Relaxed surfaces of Al3Fe10Pd17 (C2)

Miller indices refer to the conventional cell with roughly a = 22.1 Å, b = 8.2 Å, c = 4.6 Å, beta = 96.0°. A slab's termination, or an adsorbate's site, needn't be the most stable one. Unless it was free, the lattice is the bulk crystal's, which may come from another functional.

A (100) slab (3 Al, 10 Fe and 17 Pd atoms, net moment 34.2 μB), relaxed in RPBE:
30
Lattice="4.6735 0 0 0 8.3941 0 0 0 23.3041" pbc="T T F"
Pd 1.235 2.798 7.118
Pd 3.55 4.249 7.137
Pd 1.249 0.049 7.224
Fe 3.551 1.5 7.26
Fe 1.247 5.612 7.317
Pd 3.547 7.029 7.28
Fe 2.771 2.79 9.269
Fe 2.82 5.467 9.324
Pd 0.491 4.146 9.426
Al 2.715 8.34 9.357
Pd 0.359 1.357 9.528
Pd 0.456 6.934 9.546
Pd 2.337 1.35 11.652
Fe 0 2.868 11.652
Pd 2.337 4.133 11.652
Fe 0 5.406 11.652
Pd 2.337 6.941 11.652
Al 0 8.357 11.652
Pd 4.314 1.357 13.776
Pd 4.218 6.934 13.758
Pd 4.183 4.146 13.879
Al 1.959 8.34 13.947
Fe 1.903 2.79 14.035
Fe 1.854 5.467 13.98
Fe 1.122 1.5 16.044
Fe 3.427 5.612 15.987
Pd 1.127 7.029 16.024
Pd 3.425 0.049 16.08
Pd 3.439 2.798 16.187
Pd 1.123 4.249 16.167

A (100) slab with O added as an adsorbate (6 Al, 20 Fe, 1 O and 34 Pd atoms, net moment 68.6 μB), relaxed in RPBE with the first 36 atoms held:
61
Lattice="-9.3469 0 0 -4.6735 -8.3941 0 0 0 23.3041" pbc="T T F"
Pd -8.112 -5.596 5.868
Pd -3.439 -5.596 5.868
Pd -10.47 -4.145 5.887
Pd -5.797 -4.145 5.887
Pd -12.772 -8.345 5.974
Pd -8.098 -8.345 5.974
Fe -10.469 -6.894 6.01
Fe -5.796 -6.894 6.01
Pd -5.8 -1.365 6.03
Pd -1.127 -1.365 6.03
Fe -8.1 -2.782 6.067
Fe -3.427 -2.782 6.067
Fe -11.25 -5.604 8.019
Fe -6.576 -5.604 8.019
Fe -6.527 -2.928 8.074
Fe -1.854 -2.928 8.074
Al -6.632 -0.054 8.107
Al -1.959 -0.054 8.107
Pd -8.856 -4.248 8.176
Pd -4.183 -4.248 8.176
Pd -8.988 -7.037 8.278
Pd -4.314 -7.037 8.278
Pd -8.891 -1.46 8.296
Pd -4.218 -1.46 8.296
Pd -11.684 -7.044 10.402
Pd -7.01 -7.044 10.402
Fe -9.347 -5.526 10.402
Fe -4.673 -5.526 10.402
Pd -11.684 -4.261 10.402
Pd -7.01 -4.261 10.402
Fe -9.347 -2.988 10.402
Fe -4.673 -2.988 10.402
Pd -7.01 -1.453 10.402
Pd -2.337 -1.453 10.402
Al -9.347 -0.037 10.402
Al -4.673 -0.037 10.402
Pd -9.73 -7.048 12.541
Pd -5.016 -7.035 12.522
Pd -9.79 -1.468 12.502
Pd -5.145 -1.446 12.525
Pd -9.835 -4.274 12.645
Pd -5.163 -4.247 12.62
Fe -7.49 -2.934 12.718
Fe -2.815 -2.931 12.719
Al -2.704 -0.055 12.679
Al -7.39 -0.047 12.734
Fe -12.12 -5.587 12.789
Fe -7.438 -5.612 12.762
Fe -10.574 -2.798 14.727
Fe -5.898 -2.784 14.733
Pd -3.516 -1.367 14.742
Pd -5.904 -8.355 14.809
Fe -8.185 -6.905 14.76
Pd -8.218 -1.409 14.774
Fe -12.92 -6.94 14.851
Pd -5.891 -5.61 14.915
Pd -8.19 -4.166 14.887
Pd -3.555 -4.121 14.906
Pd -5.879 -0.011 14.923
Pd -10.536 -5.545 15.033
O -11.682 -6.996 16.124

A (100) slab with O added as an adsorbate (6 Al, 20 Fe, 1 O and 34 Pd atoms, net moment 68.6 μB), relaxed in RPBE with the first 36 atoms held:
61
Lattice="-9.3469 0 0 -4.6735 -8.3941 0 0 0 23.3041" pbc="T T F"
Pd -8.112 -5.596 5.868
Pd -3.439 -5.596 5.868
Pd -10.47 -4.145 5.887
Pd -5.797 -4.145 5.887
Pd -12.772 -8.345 5.974
Pd -8.098 -8.345 5.974
Fe -10.469 -6.894 6.01
Fe -5.796 -6.894 6.01
Pd -5.8 -1.365 6.03
Pd -1.127 -1.365 6.03
Fe -8.1 -2.782 6.067
Fe -3.427 -2.782 6.067
Fe -11.25 -5.604 8.019
Fe -6.576 -5.604 8.019
Fe -6.527 -2.928 8.074
Fe -1.854 -2.928 8.074
Al -6.632 -0.054 8.107
Al -1.959 -0.054 8.107
Pd -8.856 -4.248 8.176
Pd -4.183 -4.248 8.176
Pd -8.988 -7.037 8.278
Pd -4.314 -7.037 8.278
Pd -8.891 -1.46 8.296
Pd -4.218 -1.46 8.296
Pd -11.684 -7.044 10.402
Pd -7.01 -7.044 10.402
Fe -9.347 -5.526 10.402
Fe -4.673 -5.526 10.402
Pd -11.684 -4.261 10.402
Pd -7.01 -4.261 10.402
Fe -9.347 -2.988 10.402
Fe -4.673 -2.988 10.402
Pd -7.01 -1.453 10.402
Pd -2.337 -1.453 10.402
Al -9.347 -0.037 10.402
Al -4.673 -0.037 10.402
Pd -9.713 -7.03 12.512
Pd -5.041 -7.043 12.519
Pd -9.817 -1.466 12.514
Pd -5.095 -1.454 12.516
Pd -9.841 -4.244 12.632
Pd -5.148 -4.248 12.637
Fe -7.497 -2.927 12.716
Fe -2.819 -2.945 12.738
Al -7.392 -0.054 12.683
Al -2.73 -0.069 12.713
Fe -12.129 -5.585 12.781
Fe -7.444 -5.604 12.775
Fe -5.965 -2.778 14.719
Pd -10.609 -8.338 14.793
Pd -5.922 -8.323 14.825
Fe -12.919 -6.885 14.778
Fe -8.245 -6.888 14.776
Fe -10.529 -2.783 14.83
Pd -8.219 -1.36 14.76
Pd -10.58 -5.618 14.928
Pd -5.922 -5.596 14.915
Pd -8.222 -4.147 14.907
Pd -3.591 -1.344 14.85
Pd -3.596 -4.159 15.001
O -2.406 -2.676 16.112

A (100) slab (6 Al, 20 Fe and 34 Pd atoms, net moment 68.3 μB), relaxed in RPBE with the first 36 atoms held:
60
Lattice="-9.3469 0 0 -4.6735 -8.3941 0 0 0 23.3041" pbc="T T F"
Pd -8.112 -5.596 5.868
Pd -3.439 -5.596 5.868
Pd -10.47 -4.145 5.887
Pd -5.797 -4.145 5.887
Pd -12.772 -8.345 5.974
Pd -8.098 -8.345 5.974
Fe -10.469 -6.894 6.01
Fe -5.796 -6.894 6.01
Pd -5.8 -1.365 6.03
Pd -1.127 -1.365 6.03
Fe -8.1 -2.782 6.067
Fe -3.427 -2.782 6.067
Fe -11.25 -5.604 8.019
Fe -6.576 -5.604 8.019
Fe -6.527 -2.928 8.074
Fe -1.854 -2.928 8.074
Al -6.632 -0.054 8.107
Al -1.959 -0.054 8.107
Pd -8.856 -4.248 8.176
Pd -4.183 -4.248 8.176
Pd -8.988 -7.037 8.278
Pd -4.314 -7.037 8.278
Pd -8.891 -1.46 8.296
Pd -4.218 -1.46 8.296
Pd -11.684 -7.044 10.402
Pd -7.01 -7.044 10.402
Fe -9.347 -5.526 10.402
Fe -4.673 -5.526 10.402
Pd -11.684 -4.261 10.402
Pd -7.01 -4.261 10.402
Fe -9.347 -2.988 10.402
Fe -4.673 -2.988 10.402
Pd -7.01 -1.453 10.402
Pd -2.337 -1.453 10.402
Al -9.347 -0.037 10.402
Al -4.673 -0.037 10.402
Pd -9.707 -7.036 12.526
Pd -5.034 -7.036 12.526
Pd -9.801 -1.46 12.509
Pd -5.126 -1.46 12.508
Pd -9.836 -4.248 12.628
Pd -5.163 -4.248 12.629
Fe -7.492 -2.929 12.73
Fe -2.819 -2.93 12.73
Al -7.388 -0.055 12.695
Al -2.714 -0.055 12.696
Fe -12.117 -5.602 12.783
Fe -7.443 -5.602 12.783
Fe -10.596 -2.782 14.736
Fe -5.922 -2.782 14.736
Pd -10.596 -8.344 14.828
Pd -5.923 -8.345 14.829
Fe -12.9 -6.891 14.79
Fe -8.226 -6.891 14.791
Pd -8.22 -1.363 14.774
Pd -3.548 -1.364 14.775
Pd -10.583 -5.595 14.936
Pd -5.91 -5.596 14.937
Pd -8.226 -4.144 14.918
Pd -3.552 -4.145 14.919
